Relaxed point defects in Zr3SiO8 (I-42m)

Each is one defect in a periodic cell, named by the atoms that it adds and removes. Nearby atoms may have rearranged, and its site needn't be the most stable one. Unless it was free, the lattice is the bulk crystal's, which may come from another functional.

One interstitial Ne atom (NeO64Si8Zr24), relaxed in r2SCAN with the lattice free:
97
Lattice="-9.8462 0 -0.0057 -9.8462 -10.0857 -0.0062 -19.6864 -0.0004 10.4592" pbc="T T T"
Zr -9.831 -9.983 -0.004
Si -12.311 -7.546 -0.008
Si -7.388 -7.454 -0.006
Ne -12.311 -4.916 -0.008
Zr -4.981 -4.936 -0.001
Si -7.388 -2.404 -0.005
Si -2.465 -2.304 -0.002
O -16.202 -8.429 0.841
O -6.359 -3.397 0.844
O -11.186 -3.194 0.832
O -11.301 -8.507 0.879
O -13.382 -6.642 0.908
O -8.382 -6.447 0.877
O -8.383 -1.412 0.883
O -3.432 -1.332 0.918
O -13.869 -9.099 1.707
O -18.727 -9.039 1.678
O -15.735 -5.886 1.681
O -10.818 -5.886 1.679
O -13.813 -4.047 1.697
O -8.9 -4.027 1.689
O -5.889 -0.879 1.685
O -10.758 -0.801 1.719
Zr -19.782 -7.519 2.546
Zr -14.848 -7.522 2.532
Zr -9.946 -2.465 2.545
Zr -14.848 -2.484 2.56
Zr -17.323 -5.067 2.677
Zr -12.399 -5.092 2.737
Zr -12.396 -0.018 2.653
Zr -7.47 -0.028 2.67
O -21.203 -8.565 3.532
O -16.285 -8.577 3.529
O -18.186 -6.704 3.528
O -16.278 -3.532 3.534
O -11.366 -3.537 3.536
O -13.251 -1.665 3.529
O -8.326 -1.658 3.534
O -23.116 -6.711 3.561
O -20.689 -6.132 4.32
O -15.768 -6.141 4.338
O -15.757 -1.103 4.333
O -10.838 -1.11 4.341
O -23.571 -9.222 4.374
O -18.662 -9.213 4.372
O -18.653 -4.168 4.369
O -13.738 -4.171 4.384
Zr -27.077 -7.666 5.218
Zr -22.154 -7.682 5.221
Si -24.624 -5.149 5.227
Si -19.685 -5.149 5.216
Zr -22.154 -2.599 5.221
Zr -17.231 -2.604 5.224
Si -19.695 -0.108 5.223
Si -14.767 -0.108 5.226
O -25.646 -9.213 6.07
O -20.737 -9.222 6.069
O -23.619 -6.132 6.122
O -18.694 -6.141 6.11
O -20.724 -4.171 6.065
O -15.81 -4.168 6.079
O -18.705 -1.103 6.116
O -13.778 -1.11 6.114
O -28.023 -8.577 6.914
O -23.106 -8.565 6.91
O -26.123 -6.704 6.914
O -21.193 -6.711 6.882
O -23.096 -3.537 6.912
O -18.184 -3.532 6.915
O -21.212 -1.665 6.92
O -16.29 -1.658 6.92
Zr -22.063 -5.092 7.711
Zr -26.986 -5.067 7.765
Zr -22.067 -0.018 7.796
Zr -17.146 -0.028 7.785
Zr -29.46 -7.522 7.91
Zr -24.527 -7.52 7.897
Zr -24.516 -2.465 7.904
Zr -19.614 -2.485 7.889
O -30.439 -9.1 8.735
O -23.704 -0.801 8.73
O -25.581 -9.04 8.765
O -28.574 -5.886 8.762
O -23.645 -5.886 8.77
O -25.562 -4.027 8.759
O -20.65 -4.047 8.751
O -18.727 -0.88 8.769
O -30.927 -6.642 9.535
O -21.184 -1.332 9.536
O -33.007 -8.508 9.564
O -28.106 -8.43 9.601
O -26.08 -6.448 9.572
O -28.103 -3.397 9.605
O -23.277 -3.195 9.616
O -26.079 -1.413 9.566
Zr -34.477 -9.983 10.447
Zr -29.481 -4.937 10.449
